Relaxed structures from a DFT study of C on Si's site at the Lomer edge dislocation in Si (Fd-3m)

They can include metastable forms and reference structures, such as a clean host or a free molecule. Learned potentials proposed many of the starting structures, and made any amorphous part.

The defect in the dipole's cell (CSi559, charge -1, net moment 1 μB), relaxed in r2SCAN:
560
Lattice="19.118 -19.3038 -1.9265 19.1181 19.3038 1.9234 0 0 15.3992" pbc="T T T"
Si 19.192 -17.249 -0.003
Si 21.21 -15.867 -0.003
Si 17.382 -15.842 -0.003
Si 15.891 -11.678 -0.002
Si 19.623 -11.739 -0.004
Si 23.467 -11.732 -0.003
Si 12.082 -11.622 -0.045
Si 25.448 -10.367 -0.003
Si 14.013 -10.339 -0.028
Si 17.78 -10.316 -0.002
Si 21.549 -10.345 -0.004
Si 8.276 -6.476 -0.002
Si 12.116 -6.474 -0.003
Si 15.825 -6.314 0
Si 19.535 -6.194 -0.002
Si 23.4 -6.163 -0.003
Si 27.35 -6.031 -0.003
Si 31.271 -6.03 -0.002
Si 10.195 -5.24 -0.002
Si 6.492 -5.026 -0.002
Si 13.899 -5.024 -0.002
Si 17.58 -4.819 -0.001
Si 21.399 -4.803 -0.003
Si 25.292 -4.733 -0.004
Si 33.332 -4.732 -0.003
Si 29.311 -4.564 -0.002
Si 9.005 -1.245 -0.002
Si 11.389 -1.243 -0.001
Si 5.408 -0.767 -0.001
Si 14.987 -0.766 -0.002
Si 1.535 -0.711 -0.001
Si 18.854 -0.714 -0.002
Si 22.726 -0.669 -0.005
Si 35.892 -0.662 -0.006
Si 26.676 -0.501 -0.03
Si 31.939 -0.5 -0.03
Si 29.309 4.001 1.799
Si 18.846 -18.593 1.923
Si 17.575 -14.485 1.922
Si 21.391 -14.495 1.922
Si 19.528 -13.106 1.922
Si 23.394 -13.134 1.922
Si 15.822 -12.992 1.922
Si 10.195 -9.024 1.918
Si 14.029 -9.044 1.905
Si 17.782 -8.983 1.923
Si 21.552 -8.953 1.921
Si 25.449 -8.93 1.922
Si 29.311 -8.923 1.922
Si 8.265 -7.757 1.919
Si 12.123 -7.756 1.919
Si 15.875 -7.646 1.915
Si 19.628 -7.561 1.922
Si 23.472 -7.565 1.922
Si 27.377 -7.478 1.922
Si 10.197 -3.996 1.925
Si 6.585 -3.725 1.924
Si 13.809 -3.722 1.924
Si 17.392 -3.465 1.925
Si 21.221 -3.431 1.921
Si 25.173 -3.32 1.911
Si 33.448 -3.319 1.912
Si 29.309 -3.091 1.917
Si 8.508 -2.48 1.923
Si 11.885 -2.479 1.924
Si 4.986 -2.102 1.925
Si 15.41 -2.101 1.923
Si 19.204 -2.058 1.924
Si 23.064 -2.018 1.92
Si 35.563 -2.015 1.92
Si 27.069 -1.859 1.906
Si 31.551 -1.859 1.906
Si 7.938 1.895 1.924
Si 12.452 1.896 1.924
Si 3.934 2.022 1.924
Si 16.449 2.024 1.924
Si 20.305 2.055 1.923
Si 24.103 2.102 1.923
Si 34.511 2.104 1.92
Si 27.627 2.485 1.915
Si 30.993 2.486 1.915
Si 10.196 3.111 1.924
Si 6.042 3.343 1.924
Si 14.347 3.343 1.925
Si 18.293 3.436 1.924
Si 22.116 3.459 1.923
Si 25.701 3.724 1.915
Si 32.916 3.729 1.914
Si 8.256 7.485 1.924
Si 12.129 7.485 1.924
Si 16.036 7.571 1.924
Si 19.882 7.562 1.922
Si 23.614 7.623 1.922
Si 27.425 7.679 1.878
Si 10.194 8.928 1.924
Si 14.057 8.936 1.924
Si 17.956 8.956 1.923
Si 21.726 8.986 1.923
Si 25.494 8.961 1.896
Si 29.312 9 1.913
Si 23.685 12.987 1.924
Si 16.106 13.142 1.925
Si 19.974 13.109 1.924
Si 18.11 14.499 1.924
Si 21.93 14.481 1.924
Si 19.195 -17.249 3.847
Si 21.212 -15.866 3.847
Si 17.386 -15.841 3.847
Si 15.89 -11.681 3.848
Si 19.627 -11.737 3.847
Si 23.469 -11.731 3.847
Si 12.114 -11.575 3.848
Si 25.45 -10.365 3.848
Si 14.036 -10.308 3.847
Si 17.78 -10.319 3.848
Si 21.552 -10.342 3.847
Si 8.275 -6.484 3.848
Si 12.116 -6.483 3.847
Si 15.814 -6.333 3.847
Si 19.535 -6.193 3.846
Si 23.402 -6.157 3.843
Si 27.351 -6.028 3.845
Si 31.27 -6.027 3.845
Si 10.195 -5.247 3.847
Si 6.495 -5.031 3.847
Si 13.897 -5.029 3.848
Si 17.571 -4.832 3.846
Si 21.398 -4.801 3.846
Si 25.296 -4.724 3.84
Si 33.328 -4.724 3.841
Si 29.311 -4.56 3.843
Si 9.006 -1.245 3.847
Si 11.389 -1.243 3.848
Si 5.41 -0.767 3.849
Si 14.985 -0.766 3.847
Si 1.538 -0.71 3.849
Si 18.851 -0.713 3.847
Si 22.721 -0.67 3.846
Si 35.898 -0.663 3.846
Si 26.664 -0.535 3.846
Si 31.953 -0.532 3.845
Si 7.546 0.543 3.849
Si 12.848 0.546 3.849
Si 3.602 0.667 3.849
Si 16.789 0.674 3.849
Si 20.657 0.713 3.848
Si 24.525 0.77 3.848
Si 34.091 0.771 3.845
Si 28.119 1.256 3.844
Si 30.498 1.258 3.844
Si 10.194 4.574 3.849
Si 6.169 4.742 3.849
Si 14.218 4.741 3.849
Si 18.11 4.806 3.848
Si 21.924 4.815 3.848
Si 25.608 5.021 3.843
Si 33.013 5.024 3.842
Si 29.311 5.212 3.789
Si 8.232 6.038 3.849
Si 12.157 6.039 3.85
Si 16.109 6.17 3.85
Si 19.973 6.196 3.849
Si 23.679 6.307 3.845
Si 27.401 6.457 3.838
Si 31.219 6.459 3.837
Si 17.955 10.348 3.849
Si 21.726 10.319 3.848
Si 25.479 10.256 3.828
Si 14.055 10.372 3.849
Si 16.035 11.737 3.849
Si 19.88 11.74 3.848
Si 23.633 11.655 3.838
Si 12.13 11.826 3.849
Si 18.287 15.871 3.848
Si 20.309 17.246 3.849
Si 22.119 15.836 3.85
Si 18.847 -18.595 5.771
Si 17.576 -14.485 5.772
Si 21.392 -14.495 5.772
Si 19.528 -13.106 5.772
Si 23.395 -13.134 5.772
Si 15.823 -12.992 5.773
Si 10.195 -9.024 5.778
Si 14.029 -9.044 5.79
Si 17.783 -8.982 5.772
Si 21.555 -8.949 5.772
Si 25.45 -8.927 5.772
Si 29.311 -8.92 5.773
Si 8.265 -7.757 5.776
Si 12.123 -7.755 5.776
Si 15.876 -7.645 5.781
Si 19.629 -7.559 5.771
Si 23.475 -7.558 5.772
Si 27.377 -7.474 5.772
Si 10.197 -3.996 5.771
Si 6.586 -3.726 5.771
Si 13.809 -3.723 5.771
Si 17.391 -3.466 5.768
Si 21.219 -3.432 5.771
Si 25.165 -3.333 5.771
Si 33.457 -3.333 5.772
Si 29.309 -3.102 5.772
Si 8.508 -2.48 5.771
Si 11.885 -2.48 5.772
Si 4.987 -2.103 5.773
Si 15.409 -2.102 5.772
Si 19.203 -2.059 5.77
Si 23.062 -2.02 5.772
Si 35.566 -2.016 5.771
Si 27.06 -1.885 5.772
Si 31.561 -1.884 5.772
Si 7.939 1.895 5.773
Si 12.451 1.896 5.774
Si 3.936 2.022 5.773
Si 16.447 2.025 5.773
Si 20.302 2.055 5.773
Si 24.099 2.102 5.772
Si 34.516 2.103 5.771
Si 27.622 2.485 5.77
Si 30.998 2.486 5.77
Si 10.197 3.111 5.774
Si 6.043 3.343 5.773
Si 14.346 3.343 5.775
Si 18.291 3.436 5.774
Si 22.113 3.459 5.773
Si 25.697 3.724 5.771
Si 32.921 3.727 5.771
Si 29.31 3.999 5.77
Si 8.257 7.486 5.774
Si 12.129 7.486 5.775
Si 16.034 7.572 5.775
Si 19.877 7.564 5.774
Si 23.614 7.619 5.771
Si 27.392 7.727 5.771
Si 10.195 8.931 5.775
Si 14.056 8.938 5.775
Si 17.953 8.958 5.775
Si 21.725 8.982 5.772
Si 25.468 8.993 5.771
Si 29.311 9.006 5.771
Si 23.697 12.967 5.771
Si 16.104 13.146 5.77
Si 19.975 13.108 5.772
Si 18.111 14.5 5.772
Si 21.94 14.468 5.772
Si 19.193 -17.25 7.697
Si 21.211 -15.867 7.697
Si 17.383 -15.843 7.697
Si 15.891 -11.677 7.696
Si 19.624 -11.738 7.697
Si 23.467 -11.731 7.697
Si 12.083 -11.622 7.74
Si 25.449 -10.365 7.697
Si 14.013 -10.339 7.722
Si 17.78 -10.315 7.696
Si 21.55 -10.343 7.696
Si 8.275 -6.476 7.698
Si 12.116 -6.474 7.698
Si 15.826 -6.313 7.696
Si 19.537 -6.192 7.696
Si 23.404 -6.157 7.7
Si 27.351 -6.028 7.699
Si 31.27 -6.027 7.7
Si 10.195 -5.239 7.697
Si 6.492 -5.026 7.698
Si 13.899 -5.023 7.698
Si 17.581 -4.818 7.696
Si 21.401 -4.8 7.697
Si 25.297 -4.723 7.703
Si 33.327 -4.723 7.703
Si 29.311 -4.559 7.701
Si 9.006 -1.246 7.696
Si 11.389 -1.244 7.697
Si 5.41 -0.767 7.698
Si 14.985 -0.767 7.697
Si 1.539 -0.713 7.698
Si 18.85 -0.715 7.696
Si 22.721 -0.67 7.697
Si 35.898 -0.663 7.697
Si 26.664 -0.535 7.698
Si 31.954 -0.531 7.698
Si 7.546 0.543 7.698
Si 12.848 0.546 7.698
Si 3.602 0.667 7.698
Si 16.789 0.674 7.698
Si 20.656 0.711 7.697
Si 24.525 0.77 7.697
Si 34.091 0.771 7.696
Si 28.12 1.256 7.696
Si 30.498 1.259 7.697
Si 10.194 4.574 7.699
Si 6.169 4.742 7.699
Si 14.217 4.741 7.699
Si 18.11 4.806 7.699
Si 21.925 4.814 7.698
Si 25.608 5.021 7.699
Si 33.014 5.024 7.699
Si 8.232 6.038 7.699
Si 12.157 6.039 7.7
Si 16.109 6.17 7.7
Si 19.973 6.196 7.699
Si 23.679 6.307 7.697
Si 27.402 6.457 7.705
Si 31.219 6.459 7.704
Si 21.725 10.319 7.696
Si 25.479 10.257 7.714
Si 14.054 10.375 7.699
Si 17.952 10.352 7.699
Si 16.032 11.745 7.699
Si 19.879 11.742 7.697
Si 23.632 11.656 7.705
Si 12.129 11.83 7.699
Si 22.121 15.835 7.694
Si 18.289 15.87 7.698
Si 20.311 17.245 7.695
Si 29.311 5.213 7.751
Si 18.838 -18.594 9.622
Si 17.569 -14.487 9.623
Si 21.388 -14.496 9.622
Si 19.524 -13.108 9.623
Si 23.392 -13.135 9.622
Si 15.829 -12.982 9.621
Si 10.195 -9.016 9.626
Si 14.045 -9.016 9.621
Si 17.785 -8.98 9.621
Si 21.554 -8.951 9.621
Si 25.45 -8.93 9.622
Si 29.311 -8.923 9.622
Si 8.264 -7.75 9.624
Si 12.125 -7.749 9.623
Si 15.89 -7.627 9.62
Si 19.631 -7.559 9.621
Si 23.474 -7.564 9.621
Si 27.377 -7.478 9.622
Si 10.197 -3.992 9.622
Si 6.585 -3.722 9.623
Si 13.81 -3.719 9.623
Si 17.395 -3.461 9.622
Si 21.221 -3.43 9.622
Si 25.174 -3.319 9.631
Si 33.448 -3.319 9.632
Si 29.309 -3.091 9.627
Si 8.507 -2.477 9.622
Si 11.886 -2.477 9.623
Si 4.985 -2.1 9.624
Si 15.411 -2.099 9.622
Si 19.206 -2.055 9.623
Si 23.065 -2.017 9.624
Si 35.562 -2.014 9.623
Si 27.07 -1.858 9.638
Si 31.551 -1.858 9.638
Si 7.939 1.895 9.623
Si 12.451 1.895 9.623
Si 3.934 2.021 9.623
Si 16.449 2.024 9.623
Si 20.304 2.054 9.622
Si 24.103 2.102 9.623
Si 34.512 2.104 9.621
Si 27.627 2.485 9.625
Si 30.994 2.486 9.625
Si 10.196 3.11 9.624
Si 6.042 3.342 9.623
Si 14.347 3.342 9.624
Si 18.293 3.435 9.624
Si 22.116 3.458 9.623
Si 25.701 3.725 9.627
Si 32.917 3.729 9.627
Si 8.256 7.486 9.623
Si 12.129 7.486 9.624
Si 16.036 7.571 9.624
Si 19.881 7.562 9.624
Si 23.614 7.623 9.62
Si 10.194 8.93 9.624
Si 14.057 8.937 9.624
Si 17.955 8.957 9.624
Si 21.725 8.986 9.621
Si 25.493 8.961 9.646
Si 29.312 9 9.629
Si 23.684 12.988 9.62
Si 16.103 13.148 9.627
Si 19.973 13.11 9.622
Si 18.109 14.501 9.623
Si 21.93 14.482 9.621
Si 29.31 4 9.742
Si 27.425 7.68 9.664
Si 19.155 -17.245 11.547
Si 21.188 -15.867 11.546
Si 17.332 -15.84 11.547
Si 15.898 -11.673 11.547
Si 19.628 -11.738 11.546
Si 23.469 -11.732 11.546
Si 12.13 -11.562 11.547
Si 25.45 -10.366 11.547
Si 14.049 -10.295 11.547
Si 17.786 -10.313 11.547
Si 21.553 -10.344 11.546
Si 8.275 -6.473 11.547
Si 12.117 -6.472 11.547
Si 15.825 -6.314 11.547
Si 19.536 -6.193 11.546
Si 23.4 -6.162 11.546
Si 27.35 -6.031 11.547
Si 31.27 -6.03 11.547
Si 10.195 -5.238 11.547
Si 6.492 -5.024 11.547
Si 13.9 -5.022 11.547
Si 17.58 -4.819 11.547
Si 21.399 -4.802 11.546
Si 25.292 -4.732 11.547
Si 33.331 -4.733 11.547
Si 29.311 -4.563 11.547
Si 9.005 -1.243 11.547
Si 11.389 -1.241 11.548
Si 5.407 -0.766 11.549
Si 14.988 -0.765 11.548
Si 18.855 -0.712 11.549
Si 22.727 -0.669 11.55
Si 35.892 -0.662 11.549
Si 7.544 0.544 11.548
Si 12.85 0.547 11.548
Si 3.597 0.667 11.548
Si 16.793 0.673 11.548
Si 20.665 0.712 11.547
Si 24.535 0.768 11.547
Si 34.082 0.77 11.546
Si 10.194 4.574 11.548
Si 6.167 4.741 11.548
Si 14.219 4.741 11.549
Si 18.113 4.805 11.549
Si 21.93 4.812 11.55
Si 25.598 5.035 11.547
Si 33.022 5.039 11.548
Si 8.232 6.038 11.549
Si 12.158 6.038 11.549
Si 16.111 6.169 11.55
Si 19.976 6.194 11.549
Si 23.671 6.317 11.545
Si 17.952 10.349 11.548
Si 21.722 10.322 11.546
Si 25.463 10.285 11.544
Si 14.054 10.373 11.549
Si 16.034 11.738 11.548
Si 19.877 11.742 11.547
Si 23.618 11.674 11.544
Si 12.129 11.826 11.549
Si 22.117 15.84 11.547
Si 18.286 15.872 11.549
Si 20.307 17.249 11.548
Si 1.533 -0.709 11.55
Si 26.677 -0.501 11.574
Si 31.939 -0.499 11.575
Si 28.126 1.313 11.583
Si 30.492 1.314 11.583
Si 27.451 6.388 11.605
Si 31.17 6.391 11.605
Si 29.311 5.031 11.855
Si 18.839 -18.596 13.473
Si 17.569 -14.486 13.47
Si 21.388 -14.496 13.471
Si 19.524 -13.107 13.469
Si 23.392 -13.135 13.471
Si 15.828 -12.982 13.473
Si 10.195 -9.016 13.468
Si 14.045 -9.017 13.473
Si 17.785 -8.98 13.473
Si 21.554 -8.952 13.471
Si 25.45 -8.93 13.471
Si 29.311 -8.923 13.472
Si 8.264 -7.75 13.471
Si 12.125 -7.749 13.471
Si 15.89 -7.627 13.474
Si 19.631 -7.56 13.471
Si 23.473 -7.565 13.471
Si 27.377 -7.478 13.472
Si 10.197 -3.992 13.473
Si 6.585 -3.722 13.473
Si 13.809 -3.72 13.473
Si 17.393 -3.463 13.472
Si 21.219 -3.434 13.471
Si 25.164 -3.335 13.471
Si 33.457 -3.334 13.472
Si 29.309 -3.102 13.472
Si 8.507 -2.478 13.472
Si 11.886 -2.477 13.473
Si 4.985 -2.101 13.474
Si 15.411 -2.1 13.473
Si 19.205 -2.057 13.473
Si 23.062 -2.022 13.472
Si 35.564 -2.019 13.471
Si 27.059 -1.885 13.472
Si 31.56 -1.886 13.472
Si 7.933 1.895 13.473
Si 12.457 1.896 13.474
Si 3.918 2.023 13.473
Si 16.464 2.025 13.473
Si 20.342 2.058 13.473
Si 24.182 2.106 13.473
Si 34.436 2.108 13.471
Si 27.838 2.719 13.47
Si 30.783 2.719 13.47
Si 10.197 3.112 13.474
Si 6.034 3.342 13.473
Si 14.355 3.343 13.474
Si 18.315 3.435 13.474
Si 22.168 3.459 13.473
Si 25.774 3.752 13.471
Si 32.846 3.753 13.471
C 29.311 3.949 13.47
Si 8.257 7.485 13.473
Si 12.129 7.485 13.474
Si 16.034 7.571 13.474
Si 19.876 7.563 13.473
Si 23.606 7.627 13.471
Si 27.374 7.74 13.471
Si 10.194 8.929 13.474
Si 14.056 8.936 13.474
Si 17.952 8.957 13.473
Si 21.718 8.987 13.471
Si 25.454 9.006 13.47
Si 29.311 9.002 13.471
Si 23.686 12.986 13.471
Si 16.106 13.142 13.473
Si 19.974 13.109 13.472
Si 18.11 14.499 13.473
Si 21.931 14.481 13.472
Si 29.31 5.031 15.085
Si 27.45 6.388 15.336
Si 31.168 6.391 15.337
Si 7.544 0.543 15.399
Si 12.85 0.546 15.399
Si 3.598 0.667 15.399
Si 16.793 0.673 15.399
Si 20.664 0.711 15.398
Si 24.534 0.768 15.398
Si 34.081 0.769 15.396
Si 28.126 1.311 15.356
Si 30.492 1.313 15.357
Si 10.194 4.574 15.398
Si 6.167 4.741 15.398
Si 14.219 4.741 15.399
Si 18.113 4.805 15.397
Si 21.931 4.812 15.396
Si 25.597 5.036 15.395
Si 33.021 5.039 15.393
Si 8.231 6.037 15.398
Si 12.158 6.038 15.399
Si 16.111 6.169 15.398
Si 19.977 6.193 15.396
Si 23.671 6.318 15.397
Si 17.953 10.349 15.399
Si 21.722 10.321 15.397
Si 25.462 10.285 15.397
Si 14.054 10.373 15.399
Si 16.034 11.738 15.399
Si 19.877 11.742 15.398
Si 23.618 11.674 15.398
Si 12.129 11.825 15.399
Si 22.118 15.839 15.398
Si 18.288 15.869 15.398
Si 20.308 17.247 15.397
